Relaxed structures: Fm-3m LaS(100) on Fm-3m LaH2(111)

5 cells of LaS(100) on 6 of LaH2(111), with [011] along [10-1]; the film is strained by +0.1% and −3.7% in the plane and +0.7% along its normal. The learned potential PET-MAD placed the film on the substrate, for up to three pairs of terminations. DFT then relaxed up to 6 Å on each side of the interface, with the rest of the substrate held and the rest of the film rigid, and the same atoms of each slab alone.

The interface (48 H, 44 La and 20 S atoms), relaxed in r2SCAN+rVV10:
112
Lattice="3.9957 0 0 0 20.7623 0 0 0 35.84" pbc="T T F"
H 3.992 2.307 6.579
H 1.994 5.767 6.579
H 3.992 9.227 6.579
H 1.994 12.688 6.579
H 3.992 16.148 6.579
H 1.994 19.608 6.579
La 1.997 3.458 7.472
La 3.995 6.918 7.472
La 1.997 10.379 7.472
La 3.995 13.839 7.472
La 1.997 17.299 7.472
La 3.995 20.76 7.472
H 1.988 1.149 8.191
H 3.986 4.609 8.191
H 1.988 8.07 8.191
H 3.986 11.53 8.191
H 1.988 14.991 8.191
H 3.986 18.451 8.191
H 3.995 0.002 9.813
H 1.997 3.462 9.813
H 3.995 6.923 9.813
H 1.997 10.383 9.813
H 3.995 13.843 9.813
H 1.997 17.304 9.813
La 2 1.153 10.662
La 0.002 4.613 10.662
La 2 8.074 10.662
La 0.002 11.534 10.662
La 2 14.994 10.662
La 0.002 18.455 10.662
H 0 2.307 11.48
H 1.998 5.767 11.48
H 0 9.228 11.48
H 1.998 12.688 11.48
H 0 16.148 11.48
H 1.998 19.609 11.48
H 1.998 1.153 13.112
H 0 4.614 13.112
H 1.998 8.074 13.112
H 0 11.535 13.112
H 1.998 14.995 13.112
H 0 18.455 13.112
La 1.993 5.782 13.849
La 0.039 2.29 13.891
La 3.966 9.221 13.885
La 1.989 12.671 13.952
La 3.966 16.127 13.983
La 2.02 19.622 13.981
H 2.063 3.453 14.643
H 0.017 6.941 14.63
H 1.967 10.359 14.739
H 0.033 0.022 14.807
H 3.984 13.813 14.815
H 1.96 17.303 14.827
H 0.22 4.715 15.843
H 2.197 5.917 16.269
H 3.849 9.127 16.305
H 0.217 2.408 16.376
H 1.991 12.513 16.425
H 3.813 16.061 16.488
H 2.043 19.67 16.456
La 2.22 3.667 16.989
La 0.193 6.873 17.007
La 1.823 10.19 17.078
La 0.04 13.648 17.246
La 1.725 17.323 17.236
La 0.167 0.183 17.255
H 2.264 1.535 18.036
H 2.221 7.741 17.968
H 3.729 11.276 18.007
H 2.053 14.944 18.01
H 3.642 18.671 18.021
S 0.431 4.697 19.196
S 0.614 8.892 20.14
S 0.598 0.488 20.292
La 2.553 2.502 20.306
La 2.504 6.794 20.256
La 2.707 11.019 20.349
S 0.647 13.073 20.273
S 0.716 17.137 20.269
La 2.705 19.173 20.341
La 2.642 15.091 20.391
La 0.607 0.568 23.218
S 2.602 2.638 23.211
La 0.599 4.702 23.235
S 2.601 6.759 23.19
La 0.605 8.813 23.167
S 2.608 10.906 23.221
La 0.624 12.995 23.236
La 0.632 17.15 23.241
S 2.612 19.24 23.232
S 2.629 15.076 23.255
S 0.614 0.543 26.14
La 2.613 2.619 26.146
S 0.614 4.695 26.14
La 2.613 6.771 26.146
S 0.614 8.848 26.14
La 2.613 10.924 26.146
S 0.614 13 26.14
La 2.613 15.076 26.146
S 0.614 17.153 26.14
La 2.613 19.228 26.146
La 0.614 0.544 28.966
La 0.614 4.697 28.966
La 0.614 8.849 28.966
La 0.614 13.002 28.966
La 0.614 17.154 28.966
S 2.613 2.621 29.221
S 2.613 6.773 29.221
S 2.613 10.925 29.221
S 2.613 15.078 29.221
S 2.613 19.23 29.221

The strained slab of Fm-3m LaS(100) alone (20 La and 20 S atoms), relaxed in r2SCAN+rVV10:
40
Lattice="3.9957 0 0 0 20.7623 0 0 0 22.4" pbc="T T F"
S 0.625 0.512 6.675
S 0.625 4.665 6.675
S 0.625 8.817 6.675
S 0.625 12.97 6.675
S 0.625 17.122 6.675
La 2.623 2.588 6.94
La 2.623 6.741 6.94
La 2.623 10.893 6.94
La 2.623 15.046 6.94
La 2.623 19.198 6.94
La 0.625 0.51 9.721
La 0.625 4.663 9.721
La 0.625 8.815 9.721
La 0.625 12.968 9.721
La 0.625 17.12 9.721
S 2.623 2.586 9.757
S 2.623 6.739 9.757
S 2.623 10.891 9.757
S 2.623 15.044 9.757
S 2.623 19.196 9.757
S 0.625 0.508 12.661
La 2.624 2.584 12.666
S 0.625 4.66 12.661
La 2.624 6.736 12.666
S 0.625 8.813 12.661
La 2.624 10.889 12.666
S 0.625 12.965 12.661
La 2.624 15.041 12.666
S 0.625 17.118 12.661
La 2.624 19.194 12.666
La 0.626 0.509 15.486
La 0.626 4.662 15.486
La 0.626 8.814 15.486
La 0.626 12.967 15.486
La 0.626 17.119 15.486
S 2.625 2.586 15.741
S 2.625 6.738 15.741
S 2.625 10.891 15.741
S 2.625 15.043 15.741
S 2.625 19.196 15.741
